Relaxed crystal structures

CaLaS2F (P4/nmm), relaxed in r2SCAN:
{"group": "P4/nmm", "origin": 2, "cell": {"a": 4.035, "c": 12.813}, "sites": [["La", "2c", 0.25, 0.25, 0.1265], ["S", "2c", 0.25, 0.25, 0.8158], ["S", "2c", 0.25, 0.25, 0.3816], ["Ca", "2c", 0.25, 0.25, 0.604], ["F", "2a", 0.75, 0.25, 0]]}

SrLa2S3F2 (P4/nmm), relaxed in r2SCAN:
{"group": "P4/nmm", "origin": 2, "cell": {"a": 4.115, "c": 20}, "sites": [["La", "2c", 0.25, 0.25, 0.0928], ["La", "2c", 0.25, 0.25, 0.7491], ["S", "2c", 0.25, 0.25, 0.9471], ["S", "2c", 0.25, 0.25, 0.2856], ["S", "2c", 0.25, 0.25, 0.5829], ["Sr", "2c", 0.25, 0.25, 0.428], ["F", "4f", 0.75, 0.25, 0.1713]]}

PbLa2S3F2 (P4/nmm), relaxed in r2SCAN:
{"group": "P4/nmm", "origin": 2, "cell": {"a": 4.099, "c": 20.043}, "sites": [["La", "2c", 0.25, 0.25, 0.0929], ["La", "2c", 0.25, 0.25, 0.7484], ["S", "2c", 0.25, 0.25, 0.9473], ["S", "2c", 0.25, 0.25, 0.288], ["S", "2c", 0.25, 0.25, 0.5999], ["Pb", "2c", 0.25, 0.25, 0.423], ["F", "4f", 0.75, 0.25, 0.172]]}

CaLa2S3F2 (I4/mmm), relaxed in r2SCAN:
{"group": "I4/mmm", "cell": {"a": 4.029, "c": 20.233}, "sites": [["Ca", "2a", 0, 0, 0], ["S", "2b", 0, 0, 0.5], ["S", "4e", 0, 0, 0.1338], ["La", "4e", 0, 0, 0.3303], ["F", "4d", 0, 0.5, 0.25]]}

CaLa2S3F2 (P4/nmm), relaxed in r2SCAN:
{"group": "P4/nmm", "origin": 2, "cell": {"a": 4.042, "c": 19.79}, "sites": [["La", "2c", 0.25, 0.25, 0.0955], ["La", "2c", 0.25, 0.25, 0.7415], ["S", "2c", 0.25, 0.25, 0.9465], ["S", "2c", 0.25, 0.25, 0.2957], ["S", "2c", 0.25, 0.25, 0.5766], ["Ca", "2c", 0.25, 0.25, 0.4327], ["F", "4f", 0.75, 0.25, 0.1766]]}

CaLa2S3F2 (R-3m), relaxed in r2SCAN:
{"group": "R-3m", "cell": {"a": 4.153, "c": 33.118}, "sites": [["Ca", "3a", 0, 0, 0], ["La", "6c", 0, 0, 0.2259], ["S", "3b", 0, 0, 0.5], ["S", "6c", 0, 0, 0.3812], ["F", "6c", 0, 0, 0.107]]}
